Relaxed surfaces of BaIn2 (Imma)

Miller indices refer to the conventional cell with roughly a = 5.3 Å, b = 8.6 Å, c = 8.6 Å. A slab's termination, or an adsorbate's site, needn't be the most stable one. Unless it was free, the lattice is the bulk crystal's, which may come from another functional.

A (011) slab with O added as an adsorbate (4 Ba, 8 In and 1 O atoms), relaxed in r2SCAN with the first 8 atoms held:
13
Lattice="5.2804 0 0 2.6402 6.0868 0 0 0 25.5138" pbc="T T F"
Ba 5.28 1.232 6.549
In 2.64 3.61 6.824
In 5.28 4.744 7.835
In 2.64 1.402 9.036
In 5.28 2.551 10.057
Ba 2.64 4.931 10.3
Ba 2.64 1.153 12.714
In 5.28 3.533 12.957
In 2.64 4.792 13.965
In 5.28 1.391 15.086
O 2.643 4.176 16.086
In 2.64 2.058 16.425
Ba 5.281 4.662 16.499

A (011) slab (4 Ba and 8 In atoms), relaxed in r2SCAN with the first 8 atoms held:
12
Lattice="5.2804 0 0 2.6402 6.0868 0 0 0 25.5138" pbc="T T F"
Ba 5.28 1.232 6.549
In 2.64 3.61 6.824
In 5.28 4.744 7.835
In 2.64 1.402 9.036
In 5.28 2.551 10.057
Ba 2.64 4.931 10.3
Ba 2.64 1.153 12.714
In 5.28 3.533 12.957
In 2.64 4.677 13.975
In 5.28 1.328 15.178
In 2.64 2.473 16.188
Ba 5.281 4.829 16.467
